Relaxed structures: amorphous Zn72In20Sn8 oxide

A learned potential made each cell by melting and quenching, and DFT then relaxed it at 0 K.

A cell of the glass, with its volume free (In10O54Sn3Zn33), relaxed in r2SCAN+rVV10:
100
Lattice="10.697 0 0 0 10.697 0 0 0 10.697" pbc="T T T"
Zn 2.968 3.023 0.076
Zn 5.586 3.674 0.126
O 8.154 6.401 0.083
Zn 10.484 2.58 0.185
O 2.815 7.675 0.235
O 5.713 8.272 0.151
O 5.113 5.534 0.266
O 0.141 6.619 0.274
O 0.484 9.81 0.316
Zn 7.422 1.476 0.697
O 3.552 10.174 0.718
O 1.5 2.056 0.979
Zn 8.413 4.613 1.013
Zn 6.995 9.43 0.977
O 9.295 1.541 1.466
O 4.323 2.597 1.53
O 7.036 3.38 1.466
In 1.17 5.288 1.521
In 9.362 7.311 1.611
Zn 5.268 6.816 1.687
Zn 2.516 8.768 1.824
Zn 4.581 0.641 1.902
O 6.492 0.291 2.119
O 10.055 4.178 2.092
In 10.207 10.495 2.117
O 8.573 9.108 2.158
Zn 2.561 2.711 2.763
O 2.371 4.624 3.015
O 8.239 6.126 2.989
O 5.855 8.138 3.049
O 1.076 9.436 2.961
In 5.73 3.414 3.119
O 0.258 6.752 3.059
O 5.405 5.521 3.316
In 9.284 2.485 3.39
O 2.935 7.565 3.471
O 3.798 10.609 3.583
O 1.034 1.831 3.666
Zn 9.861 5.336 3.764
In 7.384 10.071 3.884
Zn 1.929 0.204 4.12
O 9.262 0.371 4.081
Zn 3.503 5.709 4.102
Zn 4.313 8.806 4.112
O 7.367 2.763 4.242
Sn 6.823 6.718 4.236
O 4.095 2.709 4.276
Sn 1.12 7.929 4.507
O 9.995 3.926 4.995
Zn 4.48 0.959 5.13
Zn 0.863 2.783 5.294
O 9.995 8.29 5.346
O 7.332 8.392 5.256
O 6.254 0.198 5.524
O 1.554 9.631 5.547
Zn 10.211 10.272 5.707
O 7.317 5.656 5.84
O 4.288 5.381 5.922
O 1.814 6.644 5.936
Zn 6.861 2.032 5.975
Zn 3.678 3.476 6.053
O 4.259 8.602 6.054
O 0.277 1.271 6.416
Zn 8.723 4.453 6.396
Zn 6.021 9.116 6.612
O 3.312 0.941 6.675
O 1.841 3.628 6.794
Zn 0.841 5.295 6.828
Zn 3.587 6.933 6.843
Zn 5.88 4.777 6.904
O 5.32 2.825 6.957
In 8.96 7.745 7.037
Zn 2.879 9.744 6.957
O 8.164 2.803 7.218
O 9.795 5.715 7.51
O 8.823 10.361 7.486
Zn 9.486 1.564 7.593
In 1.76 1.716 7.862
O 7.15 8.105 8.045
Zn 4.903 1.517 8.424
O 5.233 10.197 8.532
O 6.642 4.92 8.622
Zn 7.158 10.064 8.649
O 4.273 7.16 8.679
O 10.209 8.131 8.756
O 2.347 9.487 8.825
Zn 7.683 3.346 9.044
O 0.054 1.369 9.173
O 3.164 1.713 9.38
In 9.887 10.099 9.38
Zn 9.702 5.83 9.502
In 6.435 6.721 9.52
O 6.298 2.16 9.809
Sn 4.08 8.994 9.779
Zn 1.113 8.087 9.925
O 9.304 3.884 10.012
Zn 3.424 5.987 10.032
O 8.02 10.459 10.31
O 2.138 4.685 10.417
Zn 1.985 0.443 10.632

A cell of the glass, with its volume free (In8O52Sn4Zn32), relaxed in r2SCAN+rVV10:
96
Lattice="10.616 0 0 0 10.616 0 0 0 10.616" pbc="T T T"
O 1.076 6.735 0.216
O 8.136 3.477 0.314
O 3.019 9.131 0.387
Zn 10.365 5.33 0.472
Zn 2.911 0.373 0.632
O 5.529 3.982 0.612
Zn 9.167 0.063 0.738
Zn 3.743 4.891 0.787
O 7.269 0.856 0.851
O 9.274 8.825 1.042
O 4.139 6.707 1.078
O 4.61 1.345 1.306
In 0.459 2.581 1.422
Zn 2.289 7.664 1.391
O 5.881 8.74 1.402
Sn 6.722 2.759 1.642
O 7.434 6.068 1.734
O 2.44 3.894 1.847
Zn 7.794 8.055 1.862
Zn 5.812 10.521 1.956
O 1.903 1.17 2.158
O 10.395 4.52 2.276
O 9.838 1.019 2.389
Zn 5.693 6.757 2.462
In 3.511 2.402 2.838
Zn 8.555 4.97 2.923
Zn 1.538 5.22 3.021
O 8.021 3.028 3.131
Zn 0.618 0.108 3.204
O 1.955 7.116 3.154
O 5.395 3.103 3.361
O 6.572 0.328 3.716
Zn 8.398 1.144 3.651
O 7.045 7.93 3.737
O 4.573 6.027 3.813
Zn 3.53 7.534 4.245
O 10.066 6.697 4.44
Zn 0.836 7.94 4.581
O 1.202 9.778 4.613
O 7.6 5.28 4.698
O 4.295 9.252 4.755
O 3.538 1.663 4.85
Zn 5.604 1.656 4.936
O 1.637 4.41 4.859
In 5.533 4.72 4.986
Sn 6.323 9.305 5.013
Zn 8.291 7.104 5.117
Zn 10.484 5.069 5.255
Zn 2.817 10.519 5.285
O 8.88 1.635 5.449
Zn 8.126 3.497 5.367
O 8.263 9.381 5.698
Zn 2.708 3.061 5.906
O 6.319 3.091 6.023
O 2.414 7.51 5.972
Zn 2.302 5.654 6.333
O 6.118 0.279 6.428
O 3.937 4.586 6.521
O 5.874 7.878 6.526
O 9.588 4.137 6.62
Zn 10.27 2.264 6.718
Sn 8.222 0.352 6.962
O 8.971 7.195 7.093
In 3.933 8.431 7.14
O 10.302 0.086 7.196
O 1.485 2.303 7.243
Zn 10.121 8.753 7.204
O 2.984 10.32 7.27
Zn 4.614 0.554 7.858
Zn 6.719 3.103 7.938
O 1.168 5.439 7.954
Zn 9.733 5.56 7.972
O 8.407 2.06 8.065
In 7.247 7.875 8.106
Zn 4.643 5.283 8.273
O 6.532 4.943 8.373
In 1.239 0.214 8.637
O 7.963 9.8 8.632
O 3.751 7.098 8.763
O 0.705 8.662 8.773
O 5.661 1.754 8.899
In 1.766 3.54 8.883
Zn 1.799 6.976 9.029
O 5.169 9.576 9.02
O 3.552 4.241 9.54
Zn 6.647 0.199 9.695
O 2.635 1.506 9.671
Zn 9.234 2.418 9.743
O 9.168 6.16 9.745
O 6.431 7.214 9.837
Zn 4.43 2.531 10.143
O 0.21 3.625 10.207
Zn 10.141 7.943 10.237
O 10.485 0.963 10.259
In 7.216 5.316 10.345
Sn 4.739 8.163 10.398

A cell of the glass, with its volume free (In10O57Sn4Zn34), relaxed in r2SCAN+rVV10:
105
Lattice="10.9719 0 0 0 10.9719 0 0 0 10.9719" pbc="T T T"
O 5.107 0.186 0.066
O 7.824 2.389 0.086
O 7.687 5.143 0.115
O 8.703 7.959 0.252
In 2.925 5.464 0.355
Zn 10.723 7.724 0.433
O 0.274 1.408 0.522
O 1.83 7.28 0.452
Zn 4.85 9.195 0.461
O 1.429 3.973 0.608
O 4.672 6.872 0.633
Zn 7.86 9.673 0.641
Zn 9.316 1.357 0.837
Zn 6.324 1.289 0.873
Zn 10.637 4.834 0.862
Zn 8.165 6.682 1.519
O 0.392 9.311 1.541
O 6.383 8.93 1.698
In 7.601 3.768 1.768
O 10.162 6.378 1.815
O 7.962 0.347 1.86
O 9.72 3.509 2.023
In 1.108 2.492 2.133
O 5.878 2.663 2.214
Zn 2.073 8.303 2.156
O 3.685 9.443 2.167
O 2.967 1.74 2.268
O 3.528 5.139 2.484
Zn 5.113 6.401 2.494
Zn 4.049 3.271 2.551
O 6.979 5.625 2.685
Zn 3.01 0.097 3.114
Zn 10.853 10.138 3.125
O 10.691 1.308 3.355
Sn 5.456 9.477 3.355
Zn 10.444 6.88 3.645
In 8.436 0.556 3.838
O 1.412 7.319 3.777
O 8.069 2.649 3.904
O 0.975 3.885 3.865
Zn 2.218 5.508 3.887
O 5.034 7.653 3.976
Sn 9.978 3.362 4.071
O 1.578 10.223 4.126
Zn 6.189 2.509 4.166
O 8.751 7.659 4.166
Zn 7.686 6.041 4.454
O 7.043 10.102 4.501
O 4.402 3.133 4.567
O 4.4 10.831 4.579
O 9.519 5.197 4.764
O 9.794 10.267 4.827
In 0.469 0.615 5.495
In 2.013 8.674 5.485
O 10.164 2.28 5.77
Zn 4.588 4.645 5.82
O 2.741 5.194 5.784
O 6.204 5.708 5.763
In 8.465 8.839 5.843
O 6.164 1.526 5.857
O 2.104 1.915 5.862
Zn 5.225 7.46 5.877
Sn 4.059 1.685 6.005
Zn 1.45 3.723 6.014
Zn 5.876 10.572 6.195
Zn 10.344 6.113 6.357
O 0.769 7.429 6.711
O 3.55 7.9 6.66
O 6.429 8.813 6.72
O 1.268 10.226 6.855
O 8.759 7 7.092
O 4.614 3.271 7.329
O 0.131 4.519 7.253
Zn 7.343 5.673 7.326
Zn 2.483 6.421 7.331
Zn 9.659 3.168 7.383
O 4.195 0.266 7.482
Zn 6.515 2.613 7.499
O 9.344 9.638 7.697
O 7.884 3.908 7.902
Zn 0.282 8.919 8.049
Zn 2.324 0.187 8.26
O 6.858 0.982 8.431
Zn 5.747 8.524 8.527
O 9.849 1.714 8.688
O 6.619 6.746 8.812
Sn 8.567 0.118 8.887
O 2.222 2.081 8.851
Zn 3.434 3.61 8.885
Zn 0.383 5.645 8.94
O 2.367 5.469 9.024
In 8.581 7.847 9.109
Zn 5.177 0.184 9.19
O 10.673 7.424 9.378
O 7.251 9.519 9.506
O 1.433 9.864 9.496
O 4.264 8.988 9.57
In 0.543 2.629 9.822
Zn 8.379 3.754 9.804
O 10.264 4.322 9.96
Zn 2.552 8.376 10.028
O 4.437 4.204 10.437
In 5.838 5.701 10.381
O 9.413 10.638 10.618
Zn 0.396 10.498 10.956

A cell of the glass, with its volume free (In8O53Sn4Zn33), relaxed in r2SCAN+rVV10:
98
Lattice="10.6288 0 0 0 10.6288 0 0 0 10.6288" pbc="T T T"
O 9.332 1.9 0.012
Zn 3.341 8.081 0.053
In 8.891 10.333 0.061
Zn 6.248 7.546 0.28
O 9.048 6.01 0.668
In 0.519 6.16 0.748
O 2.227 9.546 0.708
O 1.543 1.78 0.762
Zn 4.648 4.9 0.977
O 7.603 8.786 0.985
Zn 1.998 3.633 1.197
O 4.623 6.839 1.215
O 4.891 0.306 1.278
Zn 3.06 0.725 1.33
Zn 10.383 1.636 1.652
In 5.763 2.188 1.833
O 3.842 3.288 1.835
O 10.115 10.301 1.752
O 6.419 4.252 1.991
Zn 8.672 7.564 2.031
O 7.534 1.124 2.064
Zn 8.254 4.892 2.072
O 1.837 5.307 2.175
O 0.002 7.604 2.274
Sn 1.105 9.326 2.384
Zn 6.749 9.985 2.354
Zn 4.281 7.596 2.966
O 2.213 0.384 3.115
O 7.469 6.523 3.211
O 9.825 5.002 3.33
O 2.47 8.174 3.418
O 5.304 9.205 3.372
O 10.137 1.953 3.538
Zn 5.878 5.3 3.566
Zn 0.932 6.274 3.571
Zn 3.554 3.072 3.742
Zn 3.973 10.58 3.772
Zn 8.26 1.316 3.877
O 4.919 1.626 3.922
Zn 0.106 3.641 4.26
O 7.791 9.995 4.252
Zn 0.855 0.894 4.423
O 0.474 9.543 4.432
Zn 8.712 5.99 4.611
O 4.822 6.68 4.61
O 2.028 3.495 4.833
O 4.875 4.133 4.905
Zn 9.302 9.126 5.002
O 7.617 2.596 5.175
In 6.031 9.337 5.306
O 1.705 6.557 5.373
Sn 1.984 8.585 5.435
O 9.787 7.272 5.521
O 3.694 9.682 5.607
In 3.431 5.407 5.787
In 5.598 2.339 5.857
Zn 6.181 6.193 6.009
O 7.858 5.341 6.244
O 0.996 1.074 6.289
O 10.378 3.912 6.271
O 5.812 0.33 6.672
Zn 0.25 5.895 6.729
O 6.713 7.998 6.742
Sn 1.645 2.886 6.796
Sn 8.428 3.473 6.82
O 9.011 9.612 6.922
O 3.672 2.281 7.008
Zn 3.68 0.134 7.22
Zn 8.651 7.691 7.152
O 2.038 4.83 7.342
O 1.672 8.98 7.321
O 4.721 6.039 7.353
Zn 7.55 0.094 7.49
Zn 10.375 0.242 7.518
O 8.822 1.646 7.688
O 6.453 3.271 7.692
Zn 5.513 7.612 8.244
O 9.96 6.803 8.305
Zn 5.678 4.829 8.623
O 1.478 2.268 8.716
O 8.856 4.002 8.825
Zn 0.646 8.241 8.76
O 3.566 0.44 9.154
In 3.858 2.513 9.16
Zn 2.344 5.385 9.154
Zn 8.603 5.836 9.405
O 6.708 6.32 9.411
O 10.583 10.037 9.351
O 7.216 0.136 9.465
In 7.581 2.314 9.469
Zn 10.51 3.07 9.561
O 4.006 4.526 9.738
O 4.951 8.605 9.727
Zn 1.582 0.416 9.807
O 1.81 7.109 9.933
Zn 5.341 10.502 10.061
O 5.699 2.47 10.292
O 0.997 4.453 10.302

A cell of the glass, with its volume free (In10O54Sn3Zn33), relaxed in r2SCAN+rVV10:
100
Lattice="10.7178 0 0 0 10.7178 0 0 0 10.7178" pbc="T T T"
Zn 9.593 7.609 0.141
O 0.53 8.541 0.062
Zn 8.137 1.982 0.189
Zn 7.043 6.954 0.278
Sn 4.734 9.185 0.29
Zn 10.334 10.365 0.367
Zn 9.418 4.348 0.472
O 7.289 5.032 0.485
O 2.474 6.145 0.47
O 4.2 3.751 0.604
O 4.071 0.394 0.654
O 6.489 1.548 1.087
Sn 2.272 4.216 1.304
Zn 1.65 7.807 1.494
O 8.434 7.41 1.641
Zn 4.231 6.453 1.696
O 6.155 9.309 1.719
O 0.37 4.529 1.837
O 3.5 8.403 1.818
In 4.647 2.137 1.911
O 8.673 3.143 1.967
O 2.519 2.396 2.243
O 10.452 10.479 2.273
Zn 6.838 0.252 2.439
In 7.111 4.6 2.503
In 1.291 0.907 2.856
O 5.848 6.343 2.851
O 3.172 5.12 2.957
Zn 7.007 8.04 2.999
Zn 4.35 9.581 3.132
Zn 9.608 7.04 3.155
O 0.762 7.518 3.275
O 5.034 0.756 3.473
O 5.682 3.396 3.475
In 10.11 3.637 3.483
O 8.78 5.297 3.745
Zn 9.346 10.317 3.844
O 2.552 10.324 3.899
Zn 1.736 5.968 4.01
O 7.617 0.459 4.247
O 8.565 8.41 4.22
O 0.182 1.901 4.28
Zn 3.916 3.87 4.372
O 5.542 8.716 4.405
Zn 6.506 2.041 4.664
In 4.927 6.771 4.745
Zn 3.775 0.664 4.972
O 0.924 4.502 4.986
In 1.569 8.92 5.046
O 2.815 7.285 5.086
O 10.485 9.91 5.435
Zn 6.595 9.951 5.513
O 3.305 2.42 5.564
Zn 8.149 5.316 5.597
Zn 1.391 2.574 5.713
O 4.084 5.135 5.829
O 6.574 6.229 5.868
O 8.941 3.69 6.242
In 9.224 8.355 6.227
O 5.02 0.117 6.392
O 6.228 2.848 6.423
Zn 10.545 4.688 6.502
Zn 3.002 6.389 6.85
O 9.625 6.395 6.796
Zn 10.3 0.448 7.024
Zn 5.627 4.675 6.989
O 7.333 8.875 7.041
O 2.2 9.506 7.012
Zn 4.649 1.992 7.117
O 0.473 2.131 7.319
O 8.368 0.671 7.539
Zn 6.504 7.139 7.648
O 4.597 7.489 7.66
In 8.025 2.722 7.824
In 4.221 9.523 7.752
O 9.985 9.288 8.061
O 7.115 5.305 8.311
O 1.913 6.753 8.374
Zn 8.827 6.083 8.598
O 4.46 4.799 8.688
O 3.872 1.544 8.807
In 1.218 8.821 8.769
Sn 7.986 9.82 8.815
Zn 0.376 2.323 9.252
O 6.602 2.583 9.316
O 5.883 9.951 9.339
Zn 3.496 3.336 9.433
Zn 3.824 6.543 9.374
O 8.035 7.847 9.498
O 3.2 9.249 9.61
O 9.321 2.989 9.672
Zn 1.154 5.582 9.687
Zn 6.085 4.389 9.845
O 0.85 0.518 9.863
Zn 5.585 1.125 9.972
O 1.654 3.682 10.038
Zn 2.684 0.531 10.051
O 10.03 5.844 10.056
O 8.552 0.018 10.498
O 5.139 7.204 10.69

A cell of the glass, with its volume free (In8O52Sn4Zn32), relaxed in r2SCAN+rVV10:
96
Lattice="10.6419 0 0 0 10.6419 0 0 0 10.6419" pbc="T T T"
O 1.124 1.491 0.056
In 10.331 0.012 0.23
O 3.773 0.79 0.337
Zn 9.786 5.638 0.341
Zn 7.136 6.201 0.593
O 4.159 8.341 0.62
Zn 8.026 2.954 0.716
O 0.241 7.177 0.939
Zn 4.872 4.434 1.034
In 2.13 8.006 1.01
O 3.052 3.785 1.057
O 0.333 4.326 1.151
O 6.045 2.838 1.256
O 6.588 10.464 1.369
O 9.01 1.571 1.616
Zn 2.635 1.826 1.597
In 4.5 10.063 1.738
O 5.657 5.993 1.949
O 9.796 9.6 1.964
O 8.481 6.145 2.095
O 2.067 9.74 2.329
O 2.664 6.566 2.434
Sn 1.906 4.684 2.527
Zn 10.152 6.831 2.742
Sn 8.148 10.595 2.695
Zn 10.122 2.46 2.973
O 1.388 2.601 2.959
O 4.018 1.25 3.138
Zn 5.747 2.314 3.145
Zn 4.385 7.101 3.053
In 7.016 5.828 3.516
O 4.64 9.007 3.521
Sn 0.513 9.838 3.558
O 3.361 4.249 3.949
O 0.571 5.451 3.882
O 7.617 9.012 3.908
O 9.74 0.542 4.037
O 6.959 0.991 4.005
O 6.33 3.887 4.259
O 10.464 8.106 4.315
Zn 3.495 10.392 4.343
Zn 2.71 2.4 4.444
O 9.22 3.199 4.618
Zn 6.068 9.834 4.694
O 5.183 6.445 4.84
O 1.707 10.491 5.06
O 8.119 6.214 5.238
Zn 0.217 4.085 5.336
Zn 1.054 6.858 5.255
Zn 8.713 8.137 5.255
Sn 4.729 4.458 5.439
In 8.493 1.423 5.56
Zn 7.918 4.264 5.702
O 1.329 2.625 5.872
O 4.119 2.575 5.954
O 4.679 10.231 6.065
Zn 3.963 7.141 6.272
O 2.266 7.923 6.292
Zn 0.777 0.881 6.53
O 0.481 5.569 6.641
Zn 6.68 6.731 6.652
Zn 2.819 9.662 6.775
O 7.025 0.784 6.91
O 6.282 4.8 6.874
O 3.604 5.253 6.937
O 9.689 0.587 7.045
Zn 5.217 1.402 6.992
O 7.821 8.369 6.984
Zn 2.609 2.612 7.339
O 8.689 3.728 7.447
Zn 6.187 9.541 7.454
O 5.219 7.762 7.587
O 2.429 0.615 7.764
Zn 9.672 5.24 7.838
Zn 1.934 5.705 7.894
Zn 8.38 0.755 8.429
O 5.081 2.662 8.594
O 2.108 3.831 8.745
In 6.966 3.9 8.711
Zn 4.009 4.324 8.762
Zn 8.517 8.074 8.77
O 9.822 6.67 9.053
O 5.71 10.242 9.194
O 2.553 6.856 9.35
Zn 0.741 7.682 9.411
O 7.597 2.035 9.636
In 4.727 7.303 9.557
Zn 2.406 0.314 9.655
O 8.807 9.871 9.664
O 5.304 5.232 9.829
O 6.925 7.595 9.951
O 1.26 9.399 10.078
In 5.637 1.436 10.235
Zn 1.347 3.428 10.435
O 8.123 4.664 10.398
Zn 6.994 9.445 10.438
